Relaxed structures: Fm-3m NbN(100) on P63/mmc WB2(10-12)

5 cells of NbN(100) on 1 of WB2(10-12), with [011] along [1-210]; the film is strained by −3.5% and −4.5% in the plane and +1.7% along its normal. The learned potential PET-MAD placed the film on the substrate, for up to three pairs of terminations. DFT then relaxed up to 6 Å on each side of the interface, with the rest of the substrate held and the rest of the film rigid, and the same atoms of each slab alone.

The interface (40 B, 30 N, 30 Nb and 20 W atoms), relaxed in r2SCAN+rVV10:
120
Lattice="3.0059 0 0 0 14.8714 0 0 0 38.4" pbc="T T F"
W 3.004 12.552 6.675
B 1.503 14.205 6.712
B 0 14.77 7.143
B 1.503 3.631 7.298
W 0.002 5.317 7.463
B 1.504 7.039 7.474
B 0 10.489 7.537
B 1.502 11.232 7.75
W 1.505 1.434 7.898
B 0.001 3.16 7.94
B 0.001 7.454 8.162
W 1.506 9.157 8.632
W 1.502 13.333 8.931
B 0 0.204 9.143
B 3.005 4.426 9.515
W 1.503 6.189 9.735
B 1.503 11.259 9.719
B 0.001 7.949 9.946
B 1.503 0.523 9.968
W 3.005 2.32 10.258
B 3.005 12.156 10.262
B 1.502 4.088 10.51
B 1.503 8.265 10.782
W 0.001 10.061 11.04
W 0 14.218 11.36
B 1.503 1.136 11.601
B 1.503 5.311 11.894
B 0 12.136 12.122
W 0 7.079 12.159
B 0 1.44 12.414
B 1.503 8.875 12.414
W 1.503 3.236 12.669
B 1.503 13.051 12.706
B 0 5.004 12.935
B 0 9.167 13.21
W 1.503 10.967 13.463
W 1.503 0.265 13.795
B 0 2.068 14.044
B 0 6.199 14.35
B 1.503 13.042 14.54
W 1.503 7.963 14.592
B 0 9.776 14.819
B 1.503 2.379 14.887
B 0 13.935 15.088
W 0 4.13 15.158
B 1.503 5.897 15.394
B 1.503 10.075 15.633
W 0 11.849 15.878
W 0 1.196 16.232
B 1.503 2.919 16.614
B 1.503 7.092 16.828
W 0 8.898 16.949
B 0 13.93 16.918
B 1.503 10.616 17.344
B 0 3.223 17.406
B 1.503 14.812 17.387
W 1.503 5.001 17.611
B 0 6.806 17.79
B 0 10.956 18.108
W 1.503 12.719 18.13
Nb 0 0.155 19.234
Nb 0 8.989 19.645
N 1.503 4.617 19.697
N 1.503 1.532 19.907
Nb 0 3.124 19.94
Nb 0 6.093 20.101
N 1.503 13.597 20.085
N 1.503 7.677 20.287
Nb 0 11.862 20.392
N 1.503 10.265 20.533
Nb 1.503 1.517 21.994
Nb 1.503 4.458 22.078
Nb 1.503 13.434 22.248
N 0 2.93 22.363
N 0 5.973 22.427
Nb 1.503 7.452 22.359
N 0 0.077 22.605
Nb 1.503 10.422 22.582
N 0 8.931 22.737
N 0 11.975 22.655
N 1.503 4.449 24.222
N 1.503 13.469 24.621
N 1.503 1.562 24.734
N 1.503 7.353 24.721
Nb 0 0.063 24.93
Nb 0 3.067 24.923
Nb 0 5.833 24.927
N 1.502 10.439 24.855
Nb 3.005 8.877 24.959
Nb 0 12.004 24.959
N 0 0.024 27.092
Nb 1.503 1.512 27.091
N 0 2.998 27.092
Nb 1.503 4.486 27.091
N 0 5.973 27.092
Nb 1.503 7.46 27.091
N 0 8.947 27.092
Nb 1.503 10.435 27.091
N 0 11.921 27.092
Nb 1.503 13.409 27.091
N 1.504 1.51 29.281
N 1.504 4.484 29.281
N 1.504 7.459 29.281
N 1.504 10.433 29.281
N 1.504 13.407 29.281
Nb 0 0.024 29.54
Nb 0 2.998 29.54
Nb 0 5.972 29.54
Nb 0 8.947 29.54
Nb 0 11.921 29.54
Nb 1.51 1.504 31.472
Nb 1.51 4.478 31.472
Nb 1.51 7.452 31.472
Nb 1.51 10.427 31.472
Nb 1.51 13.401 31.472
N 0.007 0.018 31.793
N 0.007 2.993 31.793
N 0.007 5.967 31.793
N 0.007 8.941 31.793
N 0.007 11.915 31.793

The strained slab of Fm-3m NbN(100) alone (30 N and 30 Nb atoms), relaxed in r2SCAN+rVV10:
60
Lattice="3.0059 0 0 0 14.8714 0 0 0 25.6" pbc="T T F"
N 1.502 1.454 6.847
N 1.502 4.429 6.847
N 1.502 7.403 6.847
N 1.502 10.377 6.847
N 1.502 13.352 6.847
Nb 3.005 2.941 7.229
Nb 3.005 5.916 7.229
Nb 3.005 8.89 7.229
Nb 3.005 11.864 7.229
Nb 3.005 14.839 7.229
Nb 1.502 1.454 9.187
Nb 1.502 4.429 9.187
Nb 1.502 7.403 9.187
Nb 1.502 10.377 9.187
Nb 1.502 13.352 9.187
N 3.005 2.942 9.404
N 3.005 5.916 9.404
N 3.005 8.89 9.404
N 3.005 11.864 9.404
N 3.005 14.839 9.404
N 1.502 1.454 11.466
N 1.502 4.428 11.466
N 1.502 7.403 11.466
N 1.502 10.377 11.466
N 1.502 13.351 11.466
Nb 3.005 2.941 11.804
Nb 3.005 5.915 11.804
Nb 3.005 8.889 11.804
Nb 3.005 11.863 11.804
Nb 3.005 14.838 11.804
Nb 1.503 1.454 13.923
N 0 2.94 13.924
Nb 1.503 4.428 13.923
N 0 5.915 13.924
Nb 1.503 7.402 13.923
N 0 8.889 13.924
Nb 1.503 10.377 13.923
N 0 11.863 13.924
Nb 1.503 13.351 13.923
N 0 14.837 13.924
N 1.504 1.452 16.114
N 1.504 4.426 16.114
N 1.504 7.401 16.114
N 1.504 10.375 16.114
N 1.504 13.349 16.114
Nb 0 2.94 16.372
Nb 0 5.914 16.372
Nb 0 8.889 16.372
Nb 0 11.863 16.372
Nb 0 14.837 16.372
Nb 1.51 1.446 18.305
Nb 1.51 4.42 18.305
Nb 1.51 7.394 18.305
Nb 1.51 10.368 18.305
Nb 1.51 13.343 18.305
N 0.007 2.934 18.625
N 0.007 5.909 18.625
N 0.007 8.883 18.625
N 0.007 11.857 18.625
N 0.007 14.832 18.625
